Relaxed point defects in La7YAl8O24 (Pm-3m)

Each is one defect in a periodic cell, named by the atoms that it adds and removes. Nearby atoms may have rearranged, and its site needn't be the most stable one. Unless it was free, the lattice is the bulk crystal's, which may come from another functional.

One interstitial F atom (Al16FLa14O48Y2, charge -1), loosely relaxed in r2SCAN:
81
Lattice="7.5492 7.5492 0 7.5492 0 -7.5492 0 7.5492 -7.5492" pbc="T T T"
O 9.566 11.317 -13.274
Al 13.226 13.228 -13.256
Al 9.437 9.437 -13.19
O 9.315 7.525 -13.131
O 13.052 11.33 -12.974
O 5.668 5.853 -11.335
La 7.53 7.56 -11.333
La 11.306 7.602 -11.335
O 5.627 9.236 -11.335
O 9.084 9.365 -11.334
F 11.233 9.977 -11.327
La 7.536 11.284 -11.33
La 15.051 11.304 -11.332
Y 11.388 11.934 -11.343
O 9.402 13.124 -11.335
O 13.079 11.331 -9.697
O 7.553 1.979 -9.514
O 3.767 5.764 -9.513
O 9.351 7.524 -9.54
Al 9.437 9.436 -9.478
Al 13.174 9.437 -9.475
O 7.537 5.589 -9.4
Al 5.674 5.679 -9.414
Al 9.434 5.654 -9.447
O 3.778 9.369 -9.354
Al 5.649 9.464 -9.435
O 7.509 9.528 -9.406
O 9.533 11.315 -9.388
O 7.543 13.123 -9.394
Al 9.416 13.216 -9.446
O 9.522 3.785 -9.312
O 13.291 7.532 -9.217
O 5.724 7.555 -9.244
O 11.313 9.237 -9.154
La 7.569 0.038 -7.564
O 5.738 2.128 -7.574
La 7.591 3.748 -7.566
O 5.59 5.44 -7.553
O 1.926 5.771 -7.574
La 3.771 7.514 -7.568
La 11.32 7.515 -7.558
La 7.571 7.589 -7.56
La 7.592 11.302 -7.561
La 11.331 11.268 -7.593
O 5.583 12.989 -7.565
O 9.475 5.769 -7.547
O 9.327 9.341 -7.55
O 5.732 9.677 -7.543
La 3.778 11.266 -7.522
O 5.774 7.532 -5.905
O 13.306 7.554 -5.875
O 3.766 9.206 -5.947
O 11.329 9.327 -5.77
O 9.561 11.335 -5.806
Al 5.65 1.915 -5.685
O 7.51 2.02 -5.709
O 7.54 5.535 -5.722
Al 1.883 5.655 -5.676
Al 5.646 5.655 -5.661
Al 9.413 5.669 -5.674
Al 9.441 9.47 -5.674
O 7.537 13.101 -5.718
O 3.763 5.753 -5.563
O 11.316 5.798 -5.603
Al 5.627 9.435 -5.643
O 7.553 9.564 -5.604
O 9.335 7.572 -5.534
O 5.478 3.783 -5.4
La 3.746 0.16 -3.78
O 2.056 2.108 -3.786
Y 3.714 3.93 -3.786
O 1.848 5.474 -3.787
O 5.711 5.879 -3.786
La 7.536 7.53 -3.784
O 5.796 9.079 -3.785
O 5.516 3.783 -2.166
O 3.764 5.707 -2.011
O 9.365 7.574 -2.035
Al 1.891 1.921 -1.897
Al 5.649 5.655 -1.908
O 1.783 1.792 -0.018

One interstitial F atom (Al16FLa14O48Y2, charge +1), loosely relaxed in r2SCAN:
81
Lattice="7.5492 7.5492 0 7.5492 0 -7.5492 0 7.5492 -7.5492" pbc="T T T"
Al 9.318 9.396 -13.215
Al 13.189 13.337 -13.216
O 5.673 7.599 -13.077
O 12.299 10.798 -13.061
O 7.532 5.665 -13.035
O 9.589 11.244 -13.02
La 7.524 7.531 -11.328
O 9.224 9.263 -11.347
O 12.934 13.071 -11.345
O 9.634 13.262 -11.337
Y 11.189 11.467 -11.145
O 11.303 9.518 -9.728
O 7.522 5.685 -9.624
O 5.554 7.529 -9.557
O 9.361 11.294 -9.607
Al 5.63 5.633 -9.475
Al 9.414 5.613 -9.458
Al 9.431 9.399 -9.482
Al 13.18 9.411 -9.505
Al 9.399 13.191 -9.454
O 5.679 3.746 -9.399
O 1.926 7.524 -9.356
Al 5.622 9.425 -9.435
O 7.534 1.827 -9.259
O 11.3 5.603 -9.287
O 9.476 7.508 -9.337
O 7.525 9.347 -9.273
O 5.707 11.299 -9.257
O 11.288 13.089 -9.312
La 7.476 3.748 -7.592
O 9.24 5.482 -7.563
O 5.786 5.724 -7.577
O 13.36 5.846 -7.571
La 3.73 7.459 -7.596
La 7.549 7.485 -7.582
La 11.308 7.522 -7.561
La 15.063 7.539 -7.567
O 12.99 9.31 -7.584
O 9.612 9.519 -7.584
La 7.585 11.283 -7.628
La 11.307 11.285 -7.553
O 9.256 13.075 -7.579
O 5.424 9.27 -7.513
O 2.045 9.516 -7.544
O 3.732 5.698 -5.855
O 11.326 5.721 -5.883
O 7.546 9.417 -5.906
O 7.489 1.975 -5.848
O 5.541 3.752 -5.809
O 1.719 7.517 -5.803
O 9.378 7.508 -5.788
O 5.96 11.539 -5.783
Al 5.611 1.902 -5.665
Al 1.851 5.644 -5.67
Al 5.618 5.596 -5.664
Al 9.451 5.597 -5.673
Al 5.742 9.242 -5.659
Al 9.413 9.409 -5.68
O 3.735 1.884 -5.459
O 1.932 3.751 -5.541
O 7.54 5.531 -5.499
O 5.703 7.446 -5.54
F 3.614 8.967 -5.524
O 5.772 2.033 -3.772
Y 3.707 3.706 -3.828
La 7.496 3.736 -3.798
O 5.393 5.396 -3.776
O 2.065 5.68 -3.782
La 7.558 7.514 -3.783
La 11.292 7.572 -3.788
O 9.233 9.306 -3.793
O 5.925 9.42 -3.815
La 7.552 11.31 -3.78
La 3.747 7.396 -3.699
O 3.745 1.986 -2.121
O 7.528 5.68 -2.093
O 5.584 7.513 -2.053
O 1.857 3.747 -2.035
Al 1.867 1.872 -1.906
Al 5.639 5.619 -1.893
La 3.711 3.775 -0.086

One interstitial F atom (Al16FLa14O48Y2, atomic moments summing to 0.9 μB), relaxed in r2SCAN:
81
Lattice="7.5492 7.5492 0 7.5492 0 -7.5492 0 7.5492 -7.5492" pbc="T T T"
Al 9.443 9.439 -13.262
O 9.557 11.317 -13.317
Al 13.222 13.223 -13.252
O 9.342 7.543 -13.072
O 13.049 11.325 -12.971
O 5.688 5.849 -11.335
La 7.511 7.53 -11.332
O 5.576 9.235 -11.335
O 9.171 9.506 -11.333
F 11.098 9.885 -11.331
La 15.06 11.311 -11.332
Y 11.397 11.896 -11.34
O 9.394 13.09 -11.333
O 13.068 11.326 -9.701
O 9.368 7.542 -9.595
O 3.77 5.763 -9.532
Al 13.176 9.438 -9.461
Al 5.653 9.459 -9.45
O 7.531 9.511 -9.53
O 7.539 5.591 -9.393
Al 5.671 5.673 -9.418
Al 9.436 5.656 -9.45
Al 9.444 9.439 -9.404
O 7.544 13.13 -9.382
Al 9.422 13.218 -9.442
O 9.513 3.783 -9.297
O 5.726 7.552 -9.254
O 3.777 9.372 -9.317
O 9.531 11.316 -9.346
O 13.276 7.532 -9.226
O 11.319 9.277 -9.11
O 9.275 1.773 -7.577
O 5.804 2.125 -7.554
La 7.6 3.766 -7.564
O 5.58 5.446 -7.556
O 1.944 5.799 -7.564
O 9.495 5.798 -7.554
La 3.777 7.514 -7.578
La 7.555 7.565 -7.555
O 5.801 9.673 -7.564
La 7.601 11.317 -7.558
La 11.342 11.277 -7.574
O 5.577 12.996 -7.562
La 11.326 7.514 -7.545
O 9.27 9.321 -7.541
La 3.791 11.277 -7.544
O 3.77 9.255 -5.998
O 5.751 7.532 -5.894
O 13.3 7.552 -5.866
O 11.326 9.345 -5.806
O 9.539 11.333 -5.821
Al 5.653 1.91 -5.67
O 7.544 5.555 -5.735
Al 1.886 5.657 -5.669
Al 5.65 5.652 -5.67
Al 9.421 5.669 -5.676
Al 5.628 9.437 -5.657
Al 9.438 9.467 -5.67
O 7.539 13.117 -5.727
O 7.53 1.991 -5.59
O 11.32 5.785 -5.584
O 7.548 9.55 -5.556
O 3.769 5.725 -5.549
O 9.345 7.571 -5.519
O 5.497 3.781 -5.399
La 3.731 0.14 -3.784
O 2.081 2.115 -3.786
La 7.496 3.823 -3.784
Y 3.71 3.885 -3.784
O 1.849 5.463 -3.785
O 5.741 5.876 -3.786
La 3.788 7.511 -3.786
La 7.532 7.566 -3.784
O 5.706 9.104 -3.785
O 5.525 3.781 -2.168
O 3.769 5.695 -2.025
O 9.367 7.573 -2.05
O 7.549 9.525 -2.013
Al 1.889 1.918 -1.9
Al 5.65 5.652 -1.9
La 0.007 0.018 -0.02

Co in place of one Al atom (Al15CoLa14O48Y2), loosely relaxed in r2SCAN:
80
Lattice="7.5492 7.5492 0 7.5492 0 -7.5492 0 7.5492 -7.5492" pbc="T T T"
La 11.307 11.292 -15.068
Co 9.445 9.448 -13.203
Al 13.196 13.195 -13.204
O 7.544 5.817 -13.016
O 11.324 9.701 -12.927
La 11.303 7.548 -11.329
La 7.561 7.605 -11.342
O 5.854 9.52 -11.328
O 9.226 9.458 -11.321
O 9.68 13.135 -11.33
O 12.96 13.071 -11.33
La 11.317 15.084 -11.316
Y 11.316 11.312 -11.236
O 11.323 9.364 -9.671
O 7.549 5.545 -9.629
Al 9.445 5.65 -9.452
O 5.774 7.546 -9.529
O 9.33 7.55 -9.463
Al 5.648 9.442 -9.451
O 9.602 11.318 -9.469
Al 9.445 13.198 -9.45
Al 5.651 5.651 -9.448
Al 9.449 9.443 -9.429
Al 13.198 9.442 -9.447
O 13.049 11.32 -9.406
O 7.544 2 -9.252
O 3.772 5.785 -9.255
O 11.32 5.78 -9.253
O 7.549 9.552 -9.25
O 5.845 5.726 -7.553
O 9.255 5.663 -7.554
La 7.549 7.542 -7.572
O 2.101 9.419 -7.561
O 5.451 9.36 -7.55
La 7.553 11.332 -7.552
O 9.251 13.22 -7.554
O 5.846 13.281 -7.554
La 3.775 3.764 -7.537
La 7.551 3.768 -7.541
La 3.764 7.519 -7.539
La 11.326 7.516 -7.546
O 9.644 9.422 -7.547
O 13.003 9.365 -7.545
O 7.544 1.713 -5.855
O 11.324 5.512 -5.851
O 3.77 5.499 -5.844
O 7.546 9.27 -5.847
O 5.833 11.32 -5.756
O 5.841 3.772 -5.749
O 9.251 3.782 -5.693
Al 1.895 5.626 -5.652
Al 5.646 5.644 -5.655
Al 9.453 5.666 -5.653
Al 5.662 9.447 -5.657
Al 9.445 9.451 -5.65
O 9.252 11.321 -5.686
Al 5.629 1.908 -5.645
O 2.062 7.538 -5.642
O 5.485 7.55 -5.587
O 9.607 7.552 -5.648
O 13.047 7.554 -5.583
O 7.549 5.819 -5.468
O 3.769 2.131 -5.4
La 7.559 3.779 -3.804
O 5.412 5.528 -3.781
O 2.128 5.587 -3.78
La 7.546 7.579 -3.78
O 9.224 9.445 -3.781
O 5.85 9.511 -3.781
La 7.542 11.339 -3.796
Y 3.784 3.771 -3.673
O 3.769 1.813 -2.124
O 7.548 5.539 -2.077
O 5.768 7.545 -1.971
Al 1.89 1.892 -1.919
O 2.044 3.768 -1.918
Al 5.647 5.648 -1.901
O 9.323 7.546 -1.911
O 5.498 3.77 -1.841
La 0.01 0.007 -0.01

Co in place of one Al atom (Al15CoLa14O48Y2, charge +2, atomic moments summing to 1.9 μB), relaxed in r2SCAN:
80
Lattice="7.5492 7.5492 0 7.5492 0 -7.5492 0 7.5492 -7.5492" pbc="T T T"
O 7.583 9.264 -13.41
Co 9.446 9.463 -13.193
Al 13.196 13.196 -13.205
O 7.557 5.805 -13.045
O 11.279 9.711 -12.914
O 9.204 9.396 -11.368
La 7.518 7.558 -11.321
O 5.845 9.519 -11.331
O 13.004 13.075 -11.33
O 9.651 13.157 -11.342
Y 11.368 11.372 -11.188
O 11.315 9.399 -9.669
O 7.551 5.575 -9.608
O 5.73 7.547 -9.526
O 9.559 11.309 -9.523
Al 9.442 13.197 -9.453
Al 5.659 5.655 -9.445
Al 9.444 5.651 -9.449
O 9.357 7.557 -9.429
Al 5.649 9.442 -9.447
Al 9.453 9.442 -9.402
Al 13.199 9.44 -9.448
O 13.094 11.32 -9.384
O 7.554 1.968 -9.255
O 3.773 5.724 -9.294
O 11.318 5.745 -9.271
O 7.556 9.522 -9.274
La 7.522 3.787 -7.574
O 5.818 5.74 -7.551
La 3.799 7.497 -7.578
La 7.556 7.542 -7.563
La 11.328 7.52 -7.551
La 3.799 11.33 -7.555
O 5.813 13.284 -7.552
La 3.775 3.76 -7.531
O 9.268 5.608 -7.543
O 5.453 9.354 -7.542
O 13.029 9.355 -7.541
O 2.115 9.47 -7.508
O 9.631 9.464 -7.542
La 7.552 11.323 -7.548
O 9.278 13.192 -7.547
O 5.819 3.765 -5.765
O 3.763 5.536 -5.832
O 11.315 5.51 -5.823
O 7.552 9.297 -5.843
O 5.799 11.315 -5.763
O 9.249 3.724 -5.655
Al 1.893 5.601 -5.652
Al 5.645 5.646 -5.655
Al 9.452 5.695 -5.657
O 2.067 7.609 -5.68
O 9.586 7.554 -5.689
Al 5.689 9.443 -5.662
Al 9.445 9.447 -5.65
Al 5.603 1.907 -5.641
O 5.502 7.558 -5.571
O 13.076 7.558 -5.576
O 9.291 11.315 -5.634
O 7.554 5.781 -5.482
O 3.764 2.103 -5.407
La 7.507 3.802 -3.762
O 5.432 5.508 -3.782
O 2.101 5.65 -3.787
La 3.784 7.526 -3.75
La 11.313 7.546 -3.776
La 7.545 7.576 -3.785
O 9.238 9.398 -3.786
O 5.82 9.53 -3.787
La 7.545 11.328 -3.791
Y 3.759 3.779 -3.702
O 3.765 1.846 -2.105
O 7.548 5.582 -2.058
O 2.014 3.763 -1.96
O 5.735 7.547 -1.988
Al 1.888 1.891 -1.944
Al 5.645 5.649 -1.9
O 9.367 7.552 -1.862
O 5.55 3.769 -1.834
La 7.535 7.52 -0.04

Co in place of one Al atom (Al15CoLa14O48Y2, charge -2, atomic moments summing to 2 μB), loosely relaxed in r2SCAN:
80
Lattice="7.5492 7.5492 0 7.5492 0 -7.5492 0 7.5492 -7.5492" pbc="T T T"
La 7.598 7.586 -15.071
La 11.251 11.237 -15.012
O 11.334 13.026 -13.381
Co 9.488 9.431 -13.219
Al 13.202 13.196 -13.206
O 7.535 5.84 -13.021
O 11.48 9.785 -12.848
La 7.594 7.64 -11.381
La 11.25 7.611 -11.386
La 7.619 11.283 -11.395
La 7.542 3.805 -11.318
O 5.878 9.504 -11.314
Y 11.289 11.327 -11.251
O 12.966 13.085 -11.33
O 9.663 13.154 -11.327
La 11.331 15.072 -11.32
O 9.194 9.436 -11.189
O 11.335 9.351 -9.681
O 7.545 5.54 -9.608
O 5.78 7.547 -9.515
O 9.617 11.324 -9.456
Al 9.44 13.196 -9.453
Al 5.651 5.654 -9.449
Al 9.448 5.65 -9.449
O 9.322 7.539 -9.431
Al 5.64 9.448 -9.447
Al 9.443 9.439 -9.398
Al 13.205 9.44 -9.448
O 13.03 11.321 -9.445
O 3.771 5.804 -9.263
O 11.323 5.782 -9.272
O 7.536 2.02 -9.229
O 7.527 9.56 -9.177
O 2.12 9.395 -7.708
La 3.789 3.764 -7.555
O 5.818 5.689 -7.555
O 9.27 5.697 -7.569
La 7.515 7.523 -7.589
La 11.344 7.499 -7.573
O 12.947 9.402 -7.555
La 7.534 11.353 -7.564
O 9.266 13.184 -7.569
O 5.844 13.276 -7.551
La 7.603 3.732 -7.494
La 3.708 7.544 -7.517
O 5.405 9.379 -7.55
O 9.668 9.426 -7.54
O 7.411 1.687 -5.877
O 7.549 9.229 -5.884
O 3.781 5.395 -5.808
O 5.869 3.784 -5.719
O 9.207 3.911 -5.702
Al 5.64 5.648 -5.65
Al 9.446 5.697 -5.664
O 2.089 7.39 -5.66
O 9.645 7.557 -5.653
Al 9.442 9.448 -5.651
O 5.929 11.334 -5.742
O 9.206 11.309 -5.688
Al 5.608 1.909 -5.644
Al 1.9 5.592 -5.648
O 5.431 7.549 -5.617
O 12.978 7.546 -5.599
Al 5.693 9.457 -5.643
O 7.527 5.902 -5.491
O 3.763 2.167 -5.375
O 2.113 5.565 -3.769
O 5.436 5.57 -3.774
La 7.522 7.569 -3.76
O 9.19 9.435 -3.791
O 5.951 9.466 -3.763
Y 3.82 3.822 -3.667
O 3.78 1.804 -2.202
O 7.547 5.507 -2.082
Al 1.897 1.892 -1.953
O 2.059 3.774 -1.947
O 5.47 3.775 -1.855
Al 5.648 5.653 -1.895
O 5.786 7.546 -1.929
O 9.304 7.527 -1.948

Co in place of one Al atom (Al15CoLa14O48Y2, charge -1, atomic moments summing to 3 μB), loosely relaxed in r2SCAN:
80
Lattice="7.5492 7.5492 0 7.5492 0 -7.5492 0 7.5492 -7.5492" pbc="T T T"
La 11.291 11.273 -15.05
Co 9.459 9.445 -13.208
Al 13.198 13.195 -13.203
O 7.54 5.833 -13.014
O 11.43 9.745 -12.881
La 7.574 7.622 -11.362
La 7.546 3.804 -11.334
La 11.29 7.564 -11.338
O 5.874 9.525 -11.32
O 9.675 13.134 -11.325
O 12.962 13.063 -11.328
La 11.323 15.067 -11.313
O 9.196 9.461 -11.228
Y 11.316 11.318 -11.219
O 11.332 9.369 -9.687
O 7.546 5.549 -9.623
O 5.771 7.547 -9.535
O 9.333 7.543 -9.452
Al 5.652 5.655 -9.448
Al 9.445 5.651 -9.448
Al 5.646 9.445 -9.446
Al 9.443 9.441 -9.417
Al 13.203 9.442 -9.446
O 9.602 11.325 -9.444
O 13.055 11.322 -9.402
Al 9.444 13.199 -9.45
O 3.774 5.787 -9.252
O 11.323 5.769 -9.265
O 7.542 1.999 -9.229
O 7.534 9.548 -9.198
O 2.132 9.395 -7.66
O 5.835 5.717 -7.556
O 9.255 5.694 -7.564
La 7.527 7.536 -7.582
La 11.327 7.498 -7.559
O 12.958 9.369 -7.556
La 7.537 11.348 -7.567
O 9.255 13.21 -7.561
O 5.842 13.29 -7.553
La 7.581 3.759 -7.528
La 3.743 7.521 -7.526
O 5.417 9.359 -7.549
O 9.652 9.416 -7.545
La 11.33 11.305 -7.538
O 7.444 1.689 -5.884
O 7.549 9.255 -5.865
O 5.859 3.781 -5.751
O 3.783 5.446 -5.835
O 11.328 5.491 -5.848
O 5.889 11.332 -5.761
O 9.219 3.872 -5.704
Al 5.644 5.647 -5.651
Al 9.446 5.679 -5.658
Al 9.445 9.452 -5.651
O 9.229 11.317 -5.696
Al 5.623 1.905 -5.65
Al 1.903 5.614 -5.648
O 2.089 7.443 -5.644
O 5.457 7.549 -5.588
O 13 7.544 -5.579
O 9.619 7.554 -5.643
Al 5.676 9.457 -5.644
O 7.533 5.87 -5.474
O 3.768 2.141 -5.39
La 7.58 3.774 -3.823
O 5.418 5.532 -3.775
O 2.13 5.565 -3.77
La 7.53 7.583 -3.773
O 9.208 9.448 -3.786
O 5.916 9.504 -3.765
Y 3.797 3.781 -3.678
O 3.781 1.82 -2.184
O 7.547 5.532 -2.083
O 5.765 7.544 -1.964
Al 1.9 1.891 -1.932
O 2.046 3.773 -1.929
Al 5.649 5.649 -1.897
O 9.319 7.536 -1.941
O 5.486 3.774 -1.841
La 0.011 0.008 -0.011

Co in place of one Al atom (Al15CoLa14O48Y2, charge +1, atomic moments summing to 1 μB), relaxed in r2SCAN:
80
Lattice="7.5492 7.5492 0 7.5492 0 -7.5492 0 7.5492 -7.5492" pbc="T T T"
La 11.327 11.317 -15.087
O 7.577 9.252 -13.402
Co 9.445 9.452 -13.199
Al 13.196 13.195 -13.205
O 7.552 5.813 -13.03
O 11.289 9.711 -12.929
O 9.208 9.452 -11.352
La 7.538 7.579 -11.328
O 5.847 9.511 -11.331
O 9.664 13.137 -11.333
O 12.985 13.086 -11.33
La 11.318 15.085 -11.319
Y 11.348 11.35 -11.209
O 11.318 9.371 -9.67
O 7.55 5.548 -9.616
O 5.762 7.548 -9.516
O 9.332 7.553 -9.468
O 9.593 11.313 -9.481
Al 9.444 13.199 -9.451
Al 9.444 5.65 -9.449
Al 5.654 5.654 -9.447
Al 5.649 9.442 -9.447
Al 9.451 9.441 -9.419
Al 13.198 9.441 -9.449
O 13.058 11.32 -9.407
O 7.55 1.996 -9.255
O 3.773 5.765 -9.274
O 11.319 5.773 -9.265
O 7.553 9.547 -9.266
La 7.54 3.787 -7.562
O 5.831 5.722 -7.553
La 3.784 7.507 -7.557
La 7.551 7.544 -7.568
La 7.547 11.33 -7.553
O 9.267 13.218 -7.551
O 5.828 13.269 -7.552
O 9.264 5.659 -7.548
La 11.33 7.517 -7.547
O 2.112 9.424 -7.526
O 5.454 9.369 -7.545
O 9.635 9.424 -7.546
O 13.024 9.372 -7.543
La 11.321 11.309 -7.533
O 3.767 5.513 -5.84
O 11.319 5.508 -5.834
O 7.548 9.279 -5.84
O 5.839 3.768 -5.749
O 9.246 3.751 -5.703
Al 1.895 5.614 -5.653
Al 5.645 5.645 -5.655
Al 9.453 5.678 -5.652
O 9.599 7.554 -5.65
Al 5.674 9.443 -5.66
Al 9.445 9.45 -5.651
O 5.813 11.316 -5.746
O 9.26 11.318 -5.686
Al 5.616 1.909 -5.644
O 2.068 7.574 -5.629
O 5.488 7.554 -5.589
O 13.062 7.558 -5.591
O 7.552 5.805 -5.474
O 3.766 2.122 -5.408
La 7.534 3.795 -3.784
O 5.424 5.527 -3.781
O 2.114 5.593 -3.783
La 3.776 7.525 -3.759
La 7.544 7.583 -3.781
O 9.237 9.443 -3.782
O 5.827 9.511 -3.785
La 7.542 11.331 -3.797
Y 3.776 3.771 -3.682
O 3.767 1.819 -2.11
O 7.547 5.551 -2.065
O 5.762 7.546 -1.968
Al 1.888 1.893 -1.929
O 2.042 3.764 -1.916
O 5.506 3.77 -1.856
Al 5.647 5.649 -1.9
O 9.335 7.552 -1.899
La 7.542 7.531 -0.032

Be in place of one Al atom (Al15BeLa14O48Y2, charge -1), loosely relaxed in r2SCAN:
80
Lattice="7.5492 7.5492 0 7.5492 0 -7.5492 0 7.5492 -7.5492" pbc="T T T"
La 7.594 7.605 -15.052
La 11.269 11.277 -15.069
Al 13.189 13.191 -13.2
Be 9.41 9.441 -13.125
O 7.539 5.669 -12.999
O 5.645 7.542 -12.994
O 11.326 9.499 -13.036
O 9.475 11.32 -13.022
La 7.602 7.593 -11.356
La 11.302 7.579 -11.355
Y 11.23 11.216 -11.402
La 7.59 11.302 -11.36
La 3.783 7.534 -11.313
O 9.319 9.306 -11.334
O 13.317 9.655 -11.329
La 15.08 11.326 -11.326
O 12.925 12.927 -11.324
O 9.643 13.342 -11.33
O 7.548 5.631 -9.652
O 5.711 7.55 -9.666
O 9.536 11.331 -9.652
O 11.329 9.452 -9.629
Al 9.449 5.65 -9.453
Al 5.649 9.447 -9.453
Al 13.199 9.451 -9.451
Al 9.449 13.201 -9.451
Al 5.642 5.648 -9.448
Al 9.45 9.453 -9.448
O 7.54 1.926 -9.311
O 1.843 7.54 -9.292
O 9.41 7.556 -9.287
O 7.552 9.49 -9.304
O 5.651 3.775 -9.21
O 3.771 5.73 -9.211
O 11.318 5.695 -9.224
O 5.611 11.321 -9.223
La 3.777 3.792 -7.56
O 9.237 5.486 -7.558
La 11.33 7.518 -7.555
La 7.538 7.55 -7.563
O 5.506 9.235 -7.558
O 9.587 9.606 -7.552
La 7.505 11.337 -7.557
La 7.565 3.721 -7.509
O 5.844 5.844 -7.548
O 13.413 5.867 -7.546
La 3.715 7.581 -7.513
O 13.065 9.243 -7.544
O 9.243 13.045 -7.546
O 5.68 3.776 -5.867
O 11.32 5.647 -5.874
O 3.771 5.657 -5.865
O 5.675 11.322 -5.88
O 7.555 1.881 -5.77
O 9.451 7.549 -5.836
O 1.899 7.552 -5.792
O 7.548 9.429 -5.817
Al 5.643 5.648 -5.653
Al 9.446 5.652 -5.657
Al 5.653 9.448 -5.658
Al 9.445 9.448 -5.654
Al 5.653 1.897 -5.642
Al 1.895 5.653 -5.643
O 3.777 1.954 -5.457
O 7.544 5.671 -5.466
O 5.643 7.547 -5.459
O 1.921 3.779 -5.438
O 5.775 2.128 -3.772
Y 3.75 3.726 -3.766
O 5.395 5.393 -3.777
O 2.1 5.803 -3.772
La 7.553 7.541 -3.761
O 9.269 9.259 -3.782
O 3.772 1.889 -2.099
O 1.968 3.773 -2.124
O 7.544 5.604 -2.094
O 5.676 7.546 -2.1
Al 1.889 1.889 -1.912
Al 5.639 5.643 -1.896
O 2.009 2.028 -0.037

Be in place of one Al atom (Al15BeLa14O48Y2, charge +1), loosely relaxed in r2SCAN:
80
Lattice="7.5492 7.5492 0 7.5492 0 -7.5492 0 7.5492 -7.5492" pbc="T T T"
O 7.606 9.298 -13.307
Al 13.206 13.192 -13.243
O 7.571 5.768 -13.097
O 5.573 7.545 -13.069
O 9.375 11.319 -13.052
O 10.499 10.338 -12.978
Be 9.203 9.12 -12.893
O 13.061 9.673 -11.443
O 9.566 5.823 -11.319
La 7.488 7.493 -11.28
La 11.316 7.505 -11.274
O 5.828 9.563 -11.304
La 7.532 11.269 -11.296
O 13.064 13.028 -11.332
O 9.651 13.326 -11.346
O 9.166 9.179 -11.247
Y 11.401 11.429 -11.107
O 7.547 5.568 -9.559
O 11.306 9.382 -9.576
O 9.532 11.308 -9.63
O 5.701 7.54 -9.529
Al 13.181 9.433 -9.486
O 15.058 9.518 -9.493
Al 9.452 13.195 -9.469
Al 5.671 5.645 -9.408
Al 9.45 5.645 -9.447
O 1.842 7.531 -9.36
Al 5.643 9.445 -9.422
Al 9.425 9.415 -9.413
O 3.786 5.675 -9.327
O 11.338 5.744 -9.319
O 5.624 11.318 -9.278
O 13.107 11.311 -9.337
O 9.38 7.523 -9.22
O 7.515 9.477 -9.175
O 9.298 5.458 -7.555
La 3.729 7.508 -7.593
La 7.579 7.488 -7.556
La 11.373 7.537 -7.561
O 13.147 9.285 -7.568
La 7.58 11.371 -7.57
O 9.341 13.111 -7.55
La 7.595 3.664 -7.546
La 3.811 3.756 -7.507
O 5.791 5.78 -7.53
La 0.067 7.59 -7.544
O 5.341 9.295 -7.464
O 9.604 9.611 -7.535
O 5.777 11.31 -5.874
O 5.807 3.742 -5.811
O 3.791 5.523 -5.76
O 11.346 5.562 -5.837
O 2.102 7.607 -5.764
O 9.562 7.552 -5.842
O 7.595 9.34 -5.797
Al 5.666 5.622 -5.65
Al 9.511 5.71 -5.668
Al 9.479 9.447 -5.669
Al 5.82 9.451 -5.689
Al 5.699 1.877 -5.641
Al 1.919 5.67 -5.636
O 3.814 2.04 -5.478
O 1.846 3.786 -5.467
O 7.6 5.688 -5.504
O 5.53 7.584 -5.489
La 3.797 0.027 -3.784
La 0.01 3.786 -3.792
Y 3.759 3.766 -3.806
O 5.483 5.429 -3.779
La 7.6 7.506 -3.76
O 9.328 9.253 -3.824
O 2.013 3.79 -2.188
O 3.796 1.877 -2.128
O 7.571 5.591 -2.058
O 5.735 7.554 -2.103
Al 1.909 1.899 -1.982
Al 5.673 5.645 -1.903
O 1.957 2.045 -0.172
La 3.736 3.757 -0.077
O 5.833 5.849 -0.028

Be in place of one Al atom (Al15BeLa14O48Y2, atomic moments summing to 0.9 μB), loosely relaxed in r2SCAN:
80
Lattice="7.5492 7.5492 0 7.5492 0 -7.5492 0 7.5492 -7.5492" pbc="T T T"
La 7.592 7.595 -15.058
La 11.264 11.269 -15.066
O 13.391 13.395 -15.09
Al 13.188 13.194 -13.195
Be 9.406 9.447 -13.135
O 7.542 5.659 -13.017
O 5.646 7.546 -13.01
O 11.328 9.496 -13.039
O 9.479 11.325 -13.021
La 7.609 7.598 -11.352
La 11.305 7.574 -11.351
Y 11.245 11.228 -11.387
La 7.575 11.301 -11.361
La 3.781 7.529 -11.309
O 9.323 9.314 -11.335
O 13.319 9.641 -11.328
La 15.086 11.326 -11.319
O 12.939 12.941 -11.328
O 9.622 13.343 -11.328
O 5.703 7.549 -9.652
O 7.548 5.639 -9.64
O 11.329 9.461 -9.627
O 9.526 11.332 -9.649
Al 5.641 5.647 -9.456
Al 9.447 5.651 -9.454
Al 5.651 9.445 -9.451
Al 13.202 9.446 -9.449
Al 9.452 9.455 -9.441
Al 9.447 13.204 -9.449
O 7.541 1.919 -9.315
O 1.85 7.542 -9.298
O 9.417 7.558 -9.297
O 7.555 9.484 -9.313
O 5.652 3.773 -9.235
O 3.771 5.72 -9.233
O 11.317 5.685 -9.237
O 5.614 11.319 -9.235
La 3.784 3.793 -7.561
O 9.255 5.496 -7.558
O 5.829 5.835 -7.553
La 7.544 7.548 -7.56
La 11.328 7.529 -7.566
O 5.516 9.246 -7.556
O 9.585 9.604 -7.553
La 7.51 11.334 -7.56
La 7.556 3.735 -7.511
La 3.719 7.574 -7.514
O 13.065 9.254 -7.544
O 9.256 13.041 -7.546
O 5.67 3.778 -5.854
O 3.773 5.661 -5.851
O 11.317 5.655 -5.858
O 5.665 11.321 -5.858
O 7.55 1.885 -5.771
O 9.454 7.55 -5.826
O 1.892 7.55 -5.787
O 7.547 9.438 -5.809
Al 5.644 5.648 -5.652
Al 9.439 5.659 -5.656
Al 5.661 9.439 -5.655
Al 9.443 9.446 -5.656
Al 5.648 1.902 -5.647
Al 1.9 5.645 -5.647
O 3.775 1.943 -5.462
O 7.542 5.67 -5.477
O 5.651 7.544 -5.471
O 1.93 3.777 -5.446
O 5.764 2.109 -3.773
Y 3.751 3.725 -3.772
O 5.408 5.409 -3.775
O 2.089 5.796 -3.774
La 7.554 7.547 -3.764
O 9.279 9.265 -3.78
O 3.773 1.896 -2.089
O 1.966 3.775 -2.113
O 7.542 5.61 -2.079
O 5.674 7.543 -2.084
Al 1.887 1.889 -1.91
Al 5.639 5.643 -1.896
O 2.004 2.026 -0.033
